Relaxed structures: amorphous La50Ta42Zr8 oxide

A learned potential made each cell by melting and quenching, and DFT then relaxed it at 0 K.

A cell of the glass, with its volume free (La16O65Ta14Zr3), relaxed in r2SCAN+rVV10:
98
Lattice="11.2527 0 0 0 11.2527 0 0 0 11.2527" pbc="T T T"
O 0.783 7.401 0.015
O 2.32 9.784 0.306
O 4.735 0.128 0.433
La 0.766 0.398 0.415
Ta 6.664 8.195 0.357
O 7.026 1.631 0.502
O 8.517 7.834 0.628
O 0.082 4.421 0.709
La 4.655 5.256 0.928
O 4.003 3.068 0.967
O 9.953 1.543 1.317
Zr 6.567 11.126 1.292
La 8.111 3.375 1.514
O 2.181 5.622 1.53
O 5.848 9.192 1.762
O 10.564 10.179 1.821
O 6.207 6.758 1.939
La 1.785 8.148 2.032
O 2.014 0.127 2.51
Ta 0.566 4.718 2.611
Ta 9.584 0.362 2.701
O 6.187 4.231 2.682
O 8.102 10.341 2.665
O 0.018 6.549 2.792
La 3.68 1.943 2.894
La 9.317 8.19 2.897
O 10.113 3.824 2.997
O 5.557 0.341 3.111
O 8.499 5.764 3.08
O 1.784 3.371 3.175
O 8.145 1.58 3.437
O 3.505 7.407 3.486
Ta 6.568 5.852 3.663
O 0.519 9.02 3.881
La 5.311 9.272 4.021
O 10.909 0.509 4.066
Ta 1.487 10.751 4.204
O 7.003 7.669 4.385
Ta 9.464 4.923 4.601
O 3.108 9.896 4.603
Zr 6.547 1.165 4.747
O 0.253 4.732 4.768
O 4.932 5.64 4.794
O 5.097 2.472 4.869
O 2.262 1.031 5.118
La 0.417 2.434 5.295
O 7.518 5.14 5.299
Ta 3.381 6.833 5.329
O 9.466 8.91 5.296
O 9.293 3.334 5.623
O 1.49 7.224 5.579
O 9.93 6.414 5.662
O 5.826 10.816 5.799
Ta 11.206 8.537 5.863
O 4.278 8.156 6.219
O 0.853 10.138 6.173
O 7.274 1.648 6.618
La 5.196 3.992 6.67
La 7.871 7.335 6.686
O 10.201 1.295 6.824
O 3.225 5.584 6.827
La 3.413 10.819 6.917
La 0.674 5.547 7.177
O 1.332 3.284 7.283
Ta 8.78 2.556 7.406
O 11.081 7.825 7.626
O 1.298 0.655 7.942
O 6.127 5.781 7.944
O 6.523 8.648 7.939
O 10 3.928 8.091
O 9.443 10.045 8.067
O 3.803 2.572 8.232
La 7.081 10.762 8.233
O 7.304 3.598 8.283
Ta 10.597 0.245 8.484
La 4.563 7.455 8.657
O 3.054 9.416 8.729
Ta 1.994 2.289 8.789
O 4.927 0.001 8.948
O 8.909 1.294 8.923
O 8.562 6.525 8.93
Ta 7.284 5.204 9.468
O 0.058 5.709 9.548
O 0.034 1.864 9.734
La 10.195 8.133 9.851
O 1.662 3.81 9.981
Zr 10.576 3.803 10.016
O 11.123 10.39 9.976
O 2.69 0.954 10.188
O 3.203 6.078 10.264
La 5.061 2.107 10.387
O 6.256 6.685 10.436
Ta 3.688 10.284 10.355
O 8.747 4.329 10.624
O 6.145 4.203 10.734
O 4.822 8.762 10.657
Ta 1.508 5.677 10.928
O 7.221 9.929 10.897

A cell of the glass, with its volume free (La18O66Ta14Zr2), relaxed in r2SCAN+rVV10:
100
Lattice="11.3046 0 0 0 11.3046 0 0 0 11.3046" pbc="T T T"
O 7.297 4.759 0.072
Ta 2.048 1.043 0.428
O 9.919 3.781 0.53
O 3.178 9.64 0.487
O 4.524 7.126 0.609
O 9.843 9.408 0.806
O 1.121 6.566 0.92
O 5.809 0.994 1.25
O 9.924 0.991 1.377
La 0.831 9.231 1.52
Ta 7.961 1.103 1.701
O 3.355 1.899 1.733
O 4.999 4.377 1.77
La 5.331 9.967 2.01
O 7.578 10.616 1.998
O 1.276 0.353 2.167
Ta 5.141 2.553 2.217
La 0.065 4.505 2.246
La 7.161 5.915 2.318
O 7.167 2.679 2.582
La 3.384 6.381 2.634
O 9.554 7.261 2.792
O 6.692 8.18 2.815
Ta 10.806 0.674 3.138
O 0.075 2.533 3.265
O 9.115 4.798 3.271
O 1.69 8.172 3.276
O 10.801 10.097 3.267
O 2.186 4.413 3.458
O 4.188 8.515 3.523
O 8.94 0.859 3.675
O 5.369 6.23 3.841
La 8.622 9.408 3.816
O 4.819 2.051 3.983
La 2.378 1.891 4.09
Ta 9.732 6.411 4.437
O 3.077 10.909 4.548
O 0.148 5.523 4.572
La 8.441 3.022 4.702
Ta 5.687 7.95 4.659
O 6.388 9.806 4.764
O 7.797 6.988 4.868
Zr 2.506 9.016 4.901
O 0.352 0.624 5.006
O 2.839 6.56 5.188
O 10.305 7.982 5.303
Ta 1.898 4.912 5.408
O 6.664 4.412 5.456
O 3.409 3.734 5.736
La 4.938 0.07 5.996
O 6.999 1.541 5.96
O 0.847 3.171 5.973
O 9.173 5.063 5.991
O 4.304 8.818 5.987
O 8.81 10.197 6.353
O 9.654 1.842 6.525
O 5.93 7.082 6.536
Ta 7.462 5.853 6.678
Ta 0.368 1.308 6.821
Zr 5.224 3.684 6.763
O 1.611 8.906 6.806
Ta 8.2 0.554 7.048
O 2.201 0.902 7.191
O 1.447 5.561 7.235
La 10.471 8.846 7.332
La 3.457 7.096 7.544
La 10.722 4.418 7.645
O 4.827 1.967 7.658
O 6.488 10.939 7.717
O 8.502 7.049 7.769
O 11.086 11.133 7.919
O 6.713 4.752 8.004
O 4.141 4.762 8.069
La 6.667 8.755 8.301
O 0.331 2.452 8.496
O 8.337 1.032 8.817
O 4.128 9.542 8.837
La 2.806 2.885 8.897
La 1.975 10.356 8.901
O 9.06 3.72 9.191
O 5.196 7.245 9.335
O 8.711 9.427 9.322
O 10.879 5.574 9.829
O 2.458 7.754 9.754
La 5.945 0.998 9.887
O 11.267 8.207 9.894
O 3.172 0.809 10.195
O 2.437 5.016 10.227
La 10.162 1.519 10.275
O 4.825 2.892 10.294
La 5.176 5.083 10.396
Ta 1.235 6.389 10.387
Ta 9.029 4.839 10.647
Ta 9.55 8.438 10.636
Ta 4.286 8.551 10.599
O 5.843 9.588 10.912
O 0.768 11.15 10.882
O 8.772 6.798 11.113
O 7.925 1.554 11.206
O 1.164 2.555 11.289

A cell of the glass, with its volume free (La16O65Ta14Zr3), relaxed in r2SCAN+rVV10:
98
Lattice="11.3242 0 0 0 11.3242 0 0 0 11.3242" pbc="T T T"
Zr 9.699 2.962 0.028
O 5.223 5.754 0.036
O 8.025 4.121 0.167
O 10.962 7.056 0.265
Ta 9.166 7.834 0.326
O 10.588 1.122 0.665
O 10.381 9.546 0.721
La 3.69 1.563 0.847
Zr 6.196 10.278 0.799
O 3.865 4.005 0.87
O 7.898 6.491 0.891
O 1.676 8.657 0.952
La 1.557 4.874 1.252
O 7.758 0.179 1.368
O 2.081 11.274 1.357
O 3.696 6.963 1.715
Ta 7.712 4.776 2.002
Ta 4.705 5.397 2.047
Ta 0.157 8.198 2.024
O 5.048 0.137 2.065
O 9.122 3.299 2.06
O 6.167 3.779 2.116
O 9.517 7.794 2.281
O 2.021 2.666 2.41
La 3.475 9.535 2.394
O 6.206 9.211 2.508
O 6.299 6.109 2.862
O 0.717 6.617 2.857
La 0.521 0.668 3.07
O 3.441 4.701 3.301
O 0.131 9.518 3.409
La 7.101 0.391 3.619
O 9.53 1.228 3.567
O 8.709 5.058 3.709
O 11.288 3.488 3.814
La 7.649 7.855 3.883
Ta 9.355 2.992 4.024
O 2.692 10.866 4.1
Ta 2.112 3.411 4.205
O 8.604 10.047 4.361
O 7.504 2.564 4.564
O 1.605 1.672 4.91
La 10.823 5.843 4.92
O 9.714 7.766 5.057
O 5.051 0.781 5.193
O 1.603 4.952 5.212
Ta 10.296 9.657 5.243
O 3.562 2.927 5.401
O 10.883 0.101 5.561
Ta 3.204 0.612 5.563
O 9.652 3.464 5.971
O 0.806 8.884 6.055
La 5.792 2.958 6.181
O 5.128 5.273 6.176
O 6.746 7.891 6.178
O 3.323 10.196 6.606
O 3.859 7.554 6.813
O 9.56 9.77 6.99
La 2.868 5.103 7.09
Ta 5.643 6.806 7.18
Ta 2.232 8.595 7.191
O 10.133 5.776 7.265
O 2.634 1.168 7.392
Ta 8.905 4.364 7.502
O 7.333 5.458 7.582
La 9.864 0.682 7.728
O 7.779 2.663 7.814
O 1.529 6.934 7.893
O 5.416 1.452 8.001
O 1.069 3.812 8.214
O 3.663 3.394 8.458
La 8.098 8.988 8.484
O 7.445 11.225 8.555
La 4.336 10.866 8.775
Ta 1.94 2.237 8.852
O 4.655 5.713 8.873
O 5.999 7.84 8.857
O 2.367 9.266 8.99
O 0.322 1.279 9.132
Ta 6.775 1.633 9.302
O 9.461 4.12 9.269
La 11.318 5.782 9.395
O 10.013 10.465 9.56
O 9.031 7.157 9.822
O 2.846 0.654 10.01
O 5.786 3.302 10.045
La 7.098 5.588 10.025
O 8.607 1.582 10.216
Ta 4.047 4.287 10.165
O 2.458 5.619 10.442
La 3.775 7.536 10.527
O 5.811 0.569 10.61
O 2.476 3.047 10.567
La 1.04 10.593 10.678
O 7.882 9.289 11.116
O 11.215 4.176 11.26
O 4.466 9.581 11.283
Zr 9.204 11.139 11.31

A cell of the glass, with its volume free (La16O65Ta14Zr3), relaxed in r2SCAN+rVV10:
98
Lattice="11.0621 0 0 0 11.0621 0 0 0 11.0621" pbc="T T T"
O 6.675 1.933 0.007
O 10.296 3.278 0.033
O 3.627 0.963 0.138
O 8.015 4.222 0.219
La 2.038 3.797 0.617
O 0.504 5.572 0.872
O 8.413 8.485 0.863
Ta 9.816 4.964 1.042
O 1.39 10.362 0.957
La 7.345 10.867 1.248
La 5.813 4.004 1.3
O 6.437 6.381 1.299
La 10.874 1.063 1.572
O 4.908 10.29 1.633
O 8.524 2.125 1.666
Ta 3.758 0.835 2.036
O 3.606 4.847 1.972
O 4.166 7.783 2.043
La 10.875 8.496 1.974
O 9.218 6.452 2.299
O 2.129 1.813 2.445
O 9.539 10.383 2.379
O 5.119 1.934 2.516
Ta 7.483 7.209 2.533
O 10.038 4.046 2.765
O 6.685 8.934 2.755
Zr 3.07 6.371 3.148
O 1.322 7.253 3.22
Ta 4.748 9.193 3.304
O 7.189 3.962 3.407
Ta 8.675 2.613 3.462
O 3.537 10.741 3.628
O 10.349 1.697 3.87
O 7.632 1.083 4.026
O 0.634 10.296 4.141
O 6.811 6.527 4.168
O 3.752 7.866 4.509
O 9.656 8.23 4.537
O 2.418 5.215 4.749
La 9.374 10.574 4.703
La 1.637 1.18 4.889
O 5.621 9.63 4.943
O 5.084 4.803 5.096
O 3.759 2.394 5.171
La 10.986 4.78 5.242
La 5.569 0.959 5.312
O 8.871 3.457 5.275
Ta 7.1 4.653 5.31
La 1.492 8.581 5.365
O 8.81 5.87 5.651
Ta 3.474 4.098 5.986
O 6.739 2.929 6.245
La 5.375 7.323 6.197
O 2.863 10.608 6.173
O 1.578 3.354 6.272
Ta 9.357 7.561 6.327
O 0.202 6.793 6.407
O 10.602 1.117 6.619
O 7.679 8.428 6.713
O 10.392 9.425 6.791
O 6.701 5.574 6.943
O 8.146 0.278 7.158
Zr 8.663 2.426 7.155
O 3.577 5.807 7.243
O 5.324 0.086 7.531
O 9.98 3.934 7.572
O 2.33 8.534 7.607
O 4.012 3.439 7.808
Ta 3.526 10.039 7.85
O 5.037 8.727 8.039
Ta 10.091 10.87 8.023
O 9.559 7.209 8.337
Zr 6.891 9.804 8.269
La 0.786 2.723 8.43
O 2.943 0.712 8.625
O 9.677 1.641 8.907
O 7.561 2.944 8.864
La 1.029 7.026 8.9
La 7.786 5.411 8.991
Ta 3.824 5.086 9.071
O 8.893 9.805 9.109
O 0.59 10.706 9.058
La 5.116 1.752 9.303
O 1.81 4.635 9.319
O 7.194 7.871 9.478
O 5.543 5.671 9.621
O 3.233 9.584 9.857
O 3.18 6.692 9.96
O 6.276 10.393 10.051
Ta 9.057 8.121 10.164
Ta 2.044 11.033 10.381
O 4.093 3.668 10.493
O 10.928 8.371 10.55
O 1.255 1.725 10.624
Ta 8.535 2.341 10.56
O 9.312 6.247 10.661
La 5.014 8.012 10.664
O 9.114 0.586 11.01

A cell of the glass, with its volume free (La18O66Ta14Zr2), relaxed in r2SCAN+rVV10:
100
Lattice="11.3464 0 0 0 11.3464 0 0 0 11.3464" pbc="T T T"
Ta 2.157 8.463 0.343
O 0.707 3.157 0.424
O 0.337 9.373 0.466
O 3.239 6.928 0.721
O 8.71 7.96 0.652
O 1.455 0.618 0.779
O 6.049 6.769 0.761
O 9.382 3.465 0.903
La 5.663 11.123 1.084
O 10.164 0.451 1.2
La 1.678 5.089 1.302
O 5.516 2.211 1.627
La 9.271 5.742 1.843
O 2.905 3.274 1.898
La 7.892 2.099 2.136
O 0.069 6.873 2.226
O 7.897 10.766 2.239
O 2.148 8.575 2.3
La 9.902 9.634 2.339
O 3.958 0.287 2.522
La 0.248 1.945 2.516
La 4.599 7.425 2.779
O 5.929 9.287 2.776
Ta 4.035 2.192 2.885
O 11.286 4.248 3.235
O 7.804 4.465 3.17
La 2.143 10.621 3.608
O 11.21 11.186 3.625
O 2.735 6.243 3.69
Ta 1.117 7.275 3.707
O 9.346 1.779 3.781
O 8.8 6.842 3.833
O 6.521 0.728 4.024
O 2.376 1.641 4.037
Ta 7.024 10.304 3.982
O 4.682 3.05 4.414
O 0.349 8.787 4.464
O 3.679 9.056 4.469
O 5.842 6.33 4.559
O 8.838 10.011 4.646
Ta 7.549 5.59 4.709
Zr 9.931 0.5 5.142
Ta 0.181 4.182 5.136
O 0.336 6.219 5.107
O 0.05 2.202 5.313
O 6.085 9.683 5.56
O 1.939 3.981 5.807
O 7.16 4.13 5.918
O 4.33 0.462 6.016
O 2.189 10.446 6.027
La 6.242 1.947 6.112
Zr 2.851 1.975 6.09
La 4.081 5.278 6.194
Ta 4.138 9.755 6.15
La 10.206 7.896 6.292
O 10.173 4.292 6.402
O 8.204 6.513 6.387
O 8.632 1.08 6.666
O 4.362 8.027 6.825
O 4.208 3.077 6.999
O 11.007 11.289 6.953
La 6.618 7.929 7.467
O 1.804 1.391 7.741
La 10.776 2.296 7.687
Ta 1.263 10.568 7.743
O 0.44 8.922 7.885
O 8.792 9.01 7.898
O 5.664 5.662 7.96
O 2.599 5.891 7.984
La 7.883 4.767 8.128
O 6.007 10.262 8.119
O 3.331 10.051 8.199
O 10.934 6.417 8.3
O 6.695 2.075 8.482
La 8.196 11.157 8.751
O 0.6 3.848 9.082
Ta 1.19 5.708 9.121
O 9.28 3.343 9.257
Ta 4.734 9.967 9.475
O 7.836 6.962 9.598
O 1.307 10.954 9.634
O 5.286 8.042 9.667
La 10.272 8.101 9.845
O 10.954 1.596 10.085
La 4.635 5.579 10.055
O 4.801 0.411 10.197
La 2.303 2.086 10.193
Ta 6.102 2.419 10.201
O 4.325 3.101 10.249
O 9.828 10.361 10.153
O 6.724 4.175 10.335
O 1.331 7.413 10.277
O 2.4 4.942 10.494
Ta 10.482 3.579 10.722
O 6.682 9.758 10.75
O 10.771 5.46 10.996
Ta 7.045 7.891 11.022
Ta 11.293 11.301 11.098
O 7.272 1.271 11.168
O 3.567 9.574 11.19

A cell of the glass, with its volume free (La16O65Ta14Zr3), relaxed in r2SCAN+rVV10:
98
Lattice="11.2556 0 0 0 11.2556 0 0 0 11.2556" pbc="T T T"
O 1.414 1.216 0.078
Ta 3.162 2.177 0.138
O 5.461 9.935 0.144
O 7.248 4.933 0.193
O 10.309 0.543 0.318
O 5.079 3.22 0.314
La 3.307 9.028 0.296
Zr 7.249 2.843 0.432
La 8.351 8.933 0.534
O 4.495 6.822 0.648
O 6.673 0.882 0.681
La 10.764 2.84 0.933
O 2.441 3.734 1.007
O 9.577 6.93 1.178
O 1.607 7.086 1.15
Ta 11.25 6.158 1.416
O 6.84 7.281 1.499
Ta 0.142 10.76 1.627
O 3.758 1.384 1.742
O 1.77 9.886 1.85
O 8.339 3.184 2.047
O 11.085 4.508 2.525
O 10.133 9.755 2.533
La 4.202 3.819 2.598
O 4.248 8.864 2.559
O 7.369 9.834 2.562
La 5.499 11.213 2.591
O 0.203 1.077 2.67
Ta 5.257 7.227 2.663
La 8.238 5.602 2.802
O 6.001 5.269 3.021
O 3.742 6.216 3.285
O 11.228 6.713 3.398
La 2.035 7.866 3.531
O 5.674 2.207 3.867
Zr 8.624 9.883 4.089
O 8.611 7.749 4.24
O 8.481 0.67 4.272
O 5.862 7.695 4.393
O 3.198 2.983 4.636
O 9.46 4.223 4.576
Ta 11.198 5.023 4.579
O 1.459 9.672 4.738
La 10.658 1.434 4.781
O 4.601 0.064 4.993
O 1.821 5.712 4.958
La 7.614 2.87 5.095
O 0.606 3.375 5.234
Ta 4.436 1.918 5.422
O 7.356 5.561 5.446
La 4.842 5.69 5.617
O 10.241 10.255 5.723
O 7.389 9.53 5.817
Ta 7.607 7.4 5.874
O 3.204 7.525 6.077
O 0.98 0.749 6.282
O 5.61 3.234 6.294
O 11.008 5.928 6.275
La 4.835 9.304 6.337
Ta 0.874 10.134 6.387
Ta 1.786 6.371 6.776
O 5.947 7.352 6.912
O 8.367 1.549 7
O 3.186 5.042 7.182
O 2.725 10.125 7.173
O 3.689 1.775 7.272
O 8.826 7.645 7.273
O 0.924 8.142 7.36
La 1.499 3.131 7.473
La 8.74 10.327 7.659
O 10.396 3.412 8.114
O 7.79 4.127 8.297
O 1.071 5.529 8.428
La 9.811 5.782 8.431
O 11.169 10.129 8.354
O 5.232 10.648 8.477
Zr 3.234 0.21 8.552
Ta 8.787 2.554 8.627
La 5.257 3.429 8.731
O 1.403 1.244 8.808
O 9.904 0.867 9.049
Ta 0.784 8.566 9.311
O 6.863 1.805 9.498
O 5.052 5.564 9.599
O 3.011 3.277 9.662
O 2.405 7.705 9.73
O 10.651 7.484 9.796
O 2.035 10.258 9.806
O 7.765 10.347 9.849
Ta 0.204 0.223 9.932
O 7.311 7.531 10.117
O 4.242 0.933 10.237
Ta 6.152 11.249 10.199
La 2.566 5.459 10.441
O 8.992 2.911 10.591
Ta 6.175 6.346 10.915
O 0.007 9.691 10.962
O 0.133 4.972 11.194
